Relaxed structures from a DFT study of AlH3Cl adsorbed on Ir(111)

They can include metastable forms and reference structures, such as a clean host or a free molecule. Learned potentials proposed many of the starting structures, and made any amorphous part.

A slab (AlClH3Ir96), relaxed in rev-vdW-DF2 with the first 64 atoms held:
101
Lattice="10.9144 0 0 -5.4572 9.4522 0 0 0 27.5" pbc="T T F"
Ir 1.364 0.788 6
Ir 4.093 0.788 6
Ir 6.822 0.788 6
Ir 9.55 0.788 6
Ir 0 3.151 6
Ir 2.729 3.151 6
Ir 5.457 3.151 6
Ir 8.186 3.151 6
Ir -1.364 5.514 6
Ir 1.364 5.514 6
Ir 4.093 5.514 6
Ir 6.822 5.514 6
Ir -2.729 7.877 6
Ir 0 7.877 6
Ir 2.729 7.877 6
Ir 5.457 7.877 6
Ir 0 0 8.228
Ir 2.729 0 8.228
Ir 5.457 0 8.228
Ir 8.186 0 8.228
Ir -1.364 2.363 8.228
Ir 1.364 2.363 8.228
Ir 4.093 2.363 8.228
Ir 6.822 2.363 8.228
Ir -2.729 4.726 8.228
Ir 0 4.726 8.228
Ir 2.729 4.726 8.228
Ir 5.457 4.726 8.228
Ir -4.093 7.089 8.228
Ir -1.364 7.089 8.228
Ir 1.364 7.089 8.228
Ir 4.093 7.089 8.228
Ir 0 1.575 10.456
Ir 2.729 1.575 10.456
Ir 5.457 1.575 10.456
Ir 8.186 1.575 10.456
Ir -1.364 3.938 10.456
Ir 1.364 3.938 10.456
Ir 4.093 3.938 10.456
Ir 6.822 3.938 10.456
Ir -2.729 6.301 10.456
Ir 0 6.301 10.456
Ir 2.729 6.301 10.456
Ir 5.457 6.301 10.456
Ir -4.093 8.665 10.456
Ir -1.364 8.665 10.456
Ir 1.364 8.665 10.456
Ir 4.093 8.665 10.456
Ir 1.364 0.788 12.684
Ir 4.093 0.788 12.684
Ir 6.822 0.788 12.684
Ir 9.55 0.788 12.684
Ir 0 3.151 12.684
Ir 2.729 3.151 12.684
Ir 5.457 3.151 12.684
Ir 8.186 3.151 12.684
Ir -1.364 5.514 12.684
Ir 1.364 5.514 12.684
Ir 4.093 5.514 12.684
Ir 6.822 5.514 12.684
Ir -2.729 7.877 12.684
Ir 0 7.877 12.684
Ir 2.729 7.877 12.684
Ir 5.457 7.877 12.684
Ir 2.739 -0.001 14.891
Ir 5.47 0.01 14.9
Ir 8.183 0.018 14.917
Ir 1.373 2.36 14.897
Ir 4.117 2.359 14.912
Ir 9.533 2.357 14.917
Ir -0.002 4.717 14.893
Ir 2.745 4.716 14.9
Ir 5.473 4.707 14.912
Ir 8.184 4.71 14.9
Ir -4.087 7.08 14.891
Ir -1.361 7.087 14.904
Ir 1.372 7.095 14.893
Ir 4.1 7.083 14.897
Ir -5.455 9.451 14.893
Ir 6.825 2.361 14.955
Ir 0.031 1.568 17.07
Ir 2.711 1.567 17.071
Ir -1.318 3.949 17.068
Ir 1.377 3.936 17.076
Ir 4.08 3.946 17.088
Ir -2.704 6.317 17.07
Ir 0.019 6.291 17.077
Ir 2.737 6.292 17.076
Ir 5.456 6.321 17.071
Ir -1.365 8.636 17.07
Ir 1.379 8.619 17.068
Ir 4.115 8.641 17.07
Ir -4.083 8.659 17.075
Ir 5.411 1.528 17.212
Ir 8.238 1.545 17.157
Ir 6.839 4.003 17.212
H 5.184 1.069 18.756
H 7.125 4.427 18.756
Al 6.304 2.662 19.261
Cl 8.242 1.541 19.64
H 5.64 3.046 20.64

A slab (AlClH3Ir96), relaxed in rev-vdW-DF2 with the first 64 atoms held:
101
Lattice="10.9144 0 0 -5.4572 9.4522 0 0 0 27.5" pbc="T T F"
Ir 1.364 0.788 6
Ir 4.093 0.788 6
Ir 6.822 0.788 6
Ir 9.55 0.788 6
Ir 0 3.151 6
Ir 2.729 3.151 6
Ir 5.457 3.151 6
Ir 8.186 3.151 6
Ir -1.364 5.514 6
Ir 1.364 5.514 6
Ir 4.093 5.514 6
Ir 6.822 5.514 6
Ir -2.729 7.877 6
Ir 0 7.877 6
Ir 2.729 7.877 6
Ir 5.457 7.877 6
Ir 0 0 8.228
Ir 2.729 0 8.228
Ir 5.457 0 8.228
Ir 8.186 0 8.228
Ir -1.364 2.363 8.228
Ir 1.364 2.363 8.228
Ir 4.093 2.363 8.228
Ir 6.822 2.363 8.228
Ir -2.729 4.726 8.228
Ir 0 4.726 8.228
Ir 2.729 4.726 8.228
Ir 5.457 4.726 8.228
Ir -4.093 7.089 8.228
Ir -1.364 7.089 8.228
Ir 1.364 7.089 8.228
Ir 4.093 7.089 8.228
Ir 0 1.575 10.456
Ir 2.729 1.575 10.456
Ir 5.457 1.575 10.456
Ir 8.186 1.575 10.456
Ir -1.364 3.938 10.456
Ir 1.364 3.938 10.456
Ir 4.093 3.938 10.456
Ir 6.822 3.938 10.456
Ir -2.729 6.301 10.456
Ir 0 6.301 10.456
Ir 2.729 6.301 10.456
Ir 5.457 6.301 10.456
Ir -4.093 8.665 10.456
Ir -1.364 8.665 10.456
Ir 1.364 8.665 10.456
Ir 4.093 8.665 10.456
Ir 1.364 0.788 12.684
Ir 4.093 0.788 12.684
Ir 6.822 0.788 12.684
Ir 9.55 0.788 12.684
Ir 0 3.151 12.684
Ir 2.729 3.151 12.684
Ir 5.457 3.151 12.684
Ir 8.186 3.151 12.684
Ir -1.364 5.514 12.684
Ir 1.364 5.514 12.684
Ir 4.093 5.514 12.684
Ir 6.822 5.514 12.684
Ir -2.729 7.877 12.684
Ir 0 7.877 12.684
Ir 2.729 7.877 12.684
Ir 5.457 7.877 12.684
Ir -1.359 2.375 14.897
Ir 1.37 2.363 14.903
Ir 4.098 2.354 14.89
Ir 6.825 2.361 14.901
Ir -2.711 4.744 14.914
Ir -0.002 4.744 14.91
Ir 2.729 4.726 14.891
Ir 5.468 4.726 14.89
Ir -4.068 7.087 14.91
Ir -1.36 7.087 14.943
Ir 1.348 7.082 14.91
Ir 4.096 7.084 14.903
Ir -5.444 9.444 14.9
Ir -2.714 9.432 14.91
Ir -0.007 9.428 14.914
Ir 2.721 9.441 14.897
Ir 0.006 1.567 17.076
Ir 2.73 1.593 17.071
Ir 5.482 1.59 17.072
Ir 8.203 1.566 17.077
Ir -1.351 3.896 17.076
Ir 1.39 3.906 17.074
Ir 4.108 3.93 17.073
Ir 6.821 3.909 17.072
Ir 2.77 6.295 17.074
Ir 5.443 6.292 17.071
Ir -4.117 8.678 17.078
Ir 1.408 8.674 17.077
Ir 4.103 8.663 17.076
Ir 0.094 6.247 17.214
Ir -2.794 6.256 17.209
Ir -1.358 8.744 17.209
H -3.1 6.08 18.799
H 0.409 6.064 18.799
H -1.359 9.098 18.799
Al -1.345 7.079 19.046
Cl -1.347 7.085 21.138

A slab (AlClH3Ir96), relaxed in rev-vdW-DF2 with the first 64 atoms held:
101
Lattice="10.9144 0 0 -5.4572 9.4522 0 0 0 27.5" pbc="T T F"
Ir 1.364 0.788 6
Ir 4.093 0.788 6
Ir 6.822 0.788 6
Ir 9.55 0.788 6
Ir 0 3.151 6
Ir 2.729 3.151 6
Ir 5.457 3.151 6
Ir 8.186 3.151 6
Ir -1.364 5.514 6
Ir 1.364 5.514 6
Ir 4.093 5.514 6
Ir 6.822 5.514 6
Ir -2.729 7.877 6
Ir 0 7.877 6
Ir 2.729 7.877 6
Ir 5.457 7.877 6
Ir 0 0 8.228
Ir 2.729 0 8.228
Ir 5.457 0 8.228
Ir 8.186 0 8.228
Ir -1.364 2.363 8.228
Ir 1.364 2.363 8.228
Ir 4.093 2.363 8.228
Ir 6.822 2.363 8.228
Ir -2.729 4.726 8.228
Ir 0 4.726 8.228
Ir 2.729 4.726 8.228
Ir 5.457 4.726 8.228
Ir -4.093 7.089 8.228
Ir -1.364 7.089 8.228
Ir 1.364 7.089 8.228
Ir 4.093 7.089 8.228
Ir 0 1.575 10.456
Ir 2.729 1.575 10.456
Ir 5.457 1.575 10.456
Ir 8.186 1.575 10.456
Ir -1.364 3.938 10.456
Ir 1.364 3.938 10.456
Ir 4.093 3.938 10.456
Ir 6.822 3.938 10.456
Ir -2.729 6.301 10.456
Ir 0 6.301 10.456
Ir 2.729 6.301 10.456
Ir 5.457 6.301 10.456
Ir -4.093 8.665 10.456
Ir -1.364 8.665 10.456
Ir 1.364 8.665 10.456
Ir 4.093 8.665 10.456
Ir 1.364 0.788 12.684
Ir 4.093 0.788 12.684
Ir 6.822 0.788 12.684
Ir 9.55 0.788 12.684
Ir 0 3.151 12.684
Ir 2.729 3.151 12.684
Ir 5.457 3.151 12.684
Ir 8.186 3.151 12.684
Ir -1.364 5.514 12.684
Ir 1.364 5.514 12.684
Ir 4.093 5.514 12.684
Ir 6.822 5.514 12.684
Ir -2.729 7.877 12.684
Ir 0 7.877 12.684
Ir 2.729 7.877 12.684
Ir 5.457 7.877 12.684
Ir 0.006 0.001 14.903
Ir 8.186 0 14.901
Ir -1.358 2.374 14.897
Ir 1.361 2.371 14.896
Ir 4.098 2.36 14.891
Ir 6.835 2.372 14.897
Ir -2.706 4.734 14.934
Ir -0.009 4.731 14.936
Ir 2.72 4.725 14.897
Ir 5.474 4.726 14.898
Ir -4.08 7.082 14.897
Ir -1.36 7.065 14.934
Ir 1.358 7.078 14.897
Ir 4.095 7.083 14.903
Ir -2.72 9.437 14.898
Ir -0.001 9.436 14.897
Ir 0.022 1.547 17.072
Ir 2.746 1.569 17.074
Ir 5.469 1.568 17.076
Ir 8.188 1.552 17.071
Ir 1.417 3.908 17.079
Ir 4.107 3.926 17.074
Ir 6.797 3.911 17.078
Ir 2.764 6.296 17.072
Ir 5.445 6.295 17.07
Ir -4.093 8.678 17.07
Ir -1.353 8.699 17.078
Ir 1.385 8.674 17.071
Ir 4.101 8.659 17.075
Ir -1.348 3.865 17.218
Ir -2.78 6.331 17.227
Ir 0.072 6.324 17.218
H -1.325 3.479 18.799
H -3.128 6.533 18.802
H 0.416 6.499 18.799
Al -1.36 5.512 19.08
Cl -1.358 5.512 21.17
